Relaxed surfaces of Li2MoO4 (R-3)

Miller indices refer to the conventional cell with roughly a = 14.3 Å, c = 9.6 Å. A slab's termination, or an adsorbate's site, needn't be the most stable one. Unless it was free, the lattice is the bulk crystal's, which may come from another functional.

A (3-1-21) slab (36 Li, 18 Mo and 72 O atoms), relaxed in r2SCAN:
126
Lattice="8.8525 0 0 -0.7099 15.1467 0 0 0 26.9124" pbc="T T F"
O 1.332 13.005 7.499
Li 0.447 0.919 7.737
O 7.904 2.162 7.734
O 4.827 6.749 7.767
O 2.016 7.356 7.837
Li 1.398 9.082 7.944
Li 3.023 13.638 7.932
Li 6.297 5.652 7.981
O 7.625 11.934 8.035
O 4.311 12.308 8.106
O 2.082 1.845 8.324
O 7.963 6.439 8.304
Li 1.701 3.766 8.55
Mo 3.363 6.645 8.713
Li 7.15 10.264 8.68
Mo 0.038 12.951 8.675
O 2.535 10.206 8.891
O -0.523 14.636 8.94
O 3.075 4.907 9.045
O 6.175 4.071 9.051
Mo 7.554 2.962 9.245
O -0.181 9.109 9.173
Mo 4.044 11.058 9.281
O 5.428 9.935 9.354
O 2.672 14.657 9.536
O 0.176 3.855 9.652
Mo 8.31 7.407 9.7
Mo 2.758 1.148 9.816
Li 4.502 4.017 10.051
O 3.637 7.517 10.237
Li 1.097 10.34 10.213
O 0.566 12.199 10.209
O 4.089 2.143 10.402
O 7.243 1.733 10.49
O 0.777 6.704 10.646
Li 8.6 0.302 10.678
O 6.86 7.376 10.713
Li 5.243 8.475 10.667
O 3.836 11.825 10.866
O 1.494 1.153 11.039
Li 3.24 13.631 11.141
Li 0.574 4.839 11.247
Li 5.571 1.419 11.482
Li 2.258 7.699 11.554
O 4.71 4.991 11.745
O 1.572 9.482 11.867
Li 6.397 5.95 12.008
Li 0.241 12.889 11.999
O 7.545 14.079 11.982
O 4.718 14.65 11.984
O 2.045 4.095 12.258
O 7.758 4.529 12.25
O 4.964 9.215 12.471
O 1.872 13.816 12.498
Li 4.378 11.1 12.557
Li 1.649 2.228 12.655
Mo 3.388 5.043 12.914
Mo 6.051 13.946 12.918
O 5.951 2.422 13.1
O 2.839 6.711 13.165
O 0.064 11.409 13.347
O 5.772 12.236 13.279
Mo 7.455 3.269 13.46
Mo 1.398 10.251 13.452
O 3.081 1.285 13.634
O -0.064 2.112 13.565
O 6.014 6.809 13.747
O 2.901 11.098 13.812
Mo 5.465 8.478 13.998
Mo 2.091 14.721 13.994
Li 7.204 11.293 14.257
Li 4.474 2.421 14.356
O 3.888 4.306 14.441
O 6.271 14.851 14.415
O 1.095 8.991 14.662
O 6.808 9.425 14.654
Li 8.611 0.632 14.913
Li 2.455 7.571 14.904
O 3.425 14.017 14.929
O 0.598 14.588 14.93
O 7.281 4.039 15.045
O 4.142 8.53 15.167
Li 6.595 5.821 15.358
Li 3.281 12.101 15.431
Li 8.279 8.681 15.666
Li 4.903 15.036 15.771
O 7.359 12.368 15.873
O 5.017 1.695 16.046
Li 3.609 5.045 16.246
O 1.992 6.144 16.2
Li 0.253 13.218 16.235
O 8.075 6.816 16.266
O 1.61 11.788 16.422
O 4.763 11.377 16.51
O 8.286 1.322 16.704
Li 7.755 3.18 16.699
O 5.215 6.003 16.676
Li 4.351 9.504 16.861
Mo 6.095 12.373 17.096
Mo 0.543 6.113 17.213
O -0.176 9.665 17.26
O 5.471 14.011 17.376
Mo 4.809 2.462 17.631
O 3.425 3.585 17.558
O 0.181 4.411 17.74
Mo 1.298 10.559 17.667
O 5.778 8.614 17.867
O 2.677 9.449 17.861
O 6.318 3.314 18.022
O -0.186 14.031 17.972
Mo 8.815 0.57 18.237
Li 1.703 3.256 18.232
Mo 5.49 6.876 18.199
Li 7.152 9.754 18.362
O 0.89 7.081 18.608
O 6.77 11.676 18.589
O 4.542 1.213 18.806
O 1.228 1.587 18.877
Li 2.555 7.868 18.932
Li 7.454 4.438 18.968
Li 5.12 15.029 18.98
O 6.837 6.165 19.076
O 4.026 6.772 19.146
O 0.949 11.358 19.178
Li -0.447 12.601 19.175
O 7.521 0.515 19.413

A (21-31) slab (36 Li, 18 Mo and 72 O atoms), relaxed in r2SCAN:
126
Lattice="8.8525 0 0 0.7099 15.1467 0 0 0 27.2819" pbc="T T F"
O 3.163 3.375 7.534
Li 5.173 13.777 7.515
O 6.363 7.526 7.57
O 6.85 13.167 7.583
O 0.842 13.59 7.61
Li 5.508 5.837 7.713
Li 8.385 5.867 8.141
O 6.911 4.712 8.414
O 1.291 5.38 8.521
Mo 8.214 13.776 8.503
O 4.039 0.02 8.625
Mo 2.796 4.448 8.812
O 7.199 0.338 8.943
Li 5.509 1.167 8.936
O 7.433 9.913 8.858
O 2.034 10.624 8.904
Li 1.76 12.469 8.875
O 4.149 5.623 8.963
Mo 6.866 8.291 9.072
O 1.388 0.925 9.193
O 8.191 7.213 9.667
Mo 2.702 0.007 9.824
Li 1.126 6.728 9.883
Li 8.559 1.255 9.973
O 5.445 2.751 9.997
Mo 6.745 3.953 10.012
O 8.518 12.82 9.991
O 2.439 8.017 10.134
O 2.905 13.464 10.06
Li 4.11 7.032 10.277
O 5.547 8.29 10.262
O 8.259 3.133 10.37
O 2.6 3.592 10.364
Mo 2.107 9.75 10.406
Li 7.94 10.996 10.396
O 0.543 9.965 11.21
O 3.293 0.732 11.337
Li 3.928 2.601 11.286
Li 0.972 3.803 11.338
O 6.516 5.181 11.264
O 3.402 10.483 11.375
Li 7.9 6.549 11.511
Li 5.133 9.63 11.604
O 8.859 0.35 11.717
O 0.895 5.834 11.711
Li 3.208 12.404 11.69
Li 9.028 13.582 11.728
O 6.518 11.025 11.773
O 3.734 6.252 12.039
O 4.734 13.115 12.628
Li 5.192 5.184 12.686
O 1.544 12.59 12.694
Mo 2.168 6.482 12.798
O 7.643 7.844 12.901
Li 9.029 9.192 12.924
O 1.059 2.779 12.987
O 4.661 3.348 12.969
Mo 6.229 12.251 13.012
O 7.558 13.425 13.056
Li 4.277 14.933 13.063
Mo 0.549 1.097 13.225
O 1.897 8.184 13.185
O 4.986 8.773 13.359
O 1.862 0.156 13.922
O 4.951 0.745 14.097
Mo 6.3 7.832 14.057
Li 3.281 9.142 14.219
O 8.852 10.65 14.225
O 2.187 5.581 14.313
O 5.789 6.15 14.295
Mo 1.329 11.824 14.27
O 8.058 1.085 14.381
Li 7.381 14.884 14.358
Mo 4.68 2.447 14.484
Li 1.656 3.745 14.596
O 6.014 11.486 14.588
O 2.824 10.961 14.654
O 3.114 2.676 15.243
O 1.04 13.051 15.509
O 5.954 3.094 15.57
O 6.841 8.579 15.565
Li 7.383 10.493 15.554
Li 4.35 11.671 15.592
Li 2.425 14.446 15.678
Li 7.8 2.38 15.771
Li 5.876 5.126 15.944
O 3.556 8.196 15.945
O 4.156 13.592 15.907
O 0.333 3.748 16.018
Li 2.92 6.327 15.996
O 7.015 14.111 16.072
O 4.248 5.336 16.918
O 7.442 5.796 16.912
Li 8.47 13.08 16.886
Mo 5.451 14.325 16.876
O 1.301 0.639 17.02
Li 2.738 1.896 17.005
O 4.41 0.912 17.148
O 4.653 10.612 17.222
Mo 8.956 4.976 17.27
O 1.403 6.178 17.285
Li 7.142 7.674 17.309
O 7.893 11.255 17.29
Li 5.723 2.201 17.399
Mo 4.147 8.921 17.458
O 7.51 1.716 17.615
O 5.461 8.003 18.089
Mo 8.835 0.638 18.21
O 2.699 3.306 18.319
Li 1.34 7.761 18.346
O 8.501 8.591 18.339
Li 5.798 11.607 18.407
O 5.525 13.452 18.378
O 8.978 14.162 18.424
Mo 4.052 4.481 18.47
O 2.81 8.908 18.656
O 5.557 3.549 18.761
Mo 8.197 10.299 18.779
O 8.79 4.217 18.868
Li 7.315 3.062 19.141
Li 1.341 3.092 19.569
O 0.485 1.403 19.712
O 3.685 5.554 19.748
O 6.717 10.485 19.672
O 0.708 10.908 19.699
Li 2.385 10.299 19.766
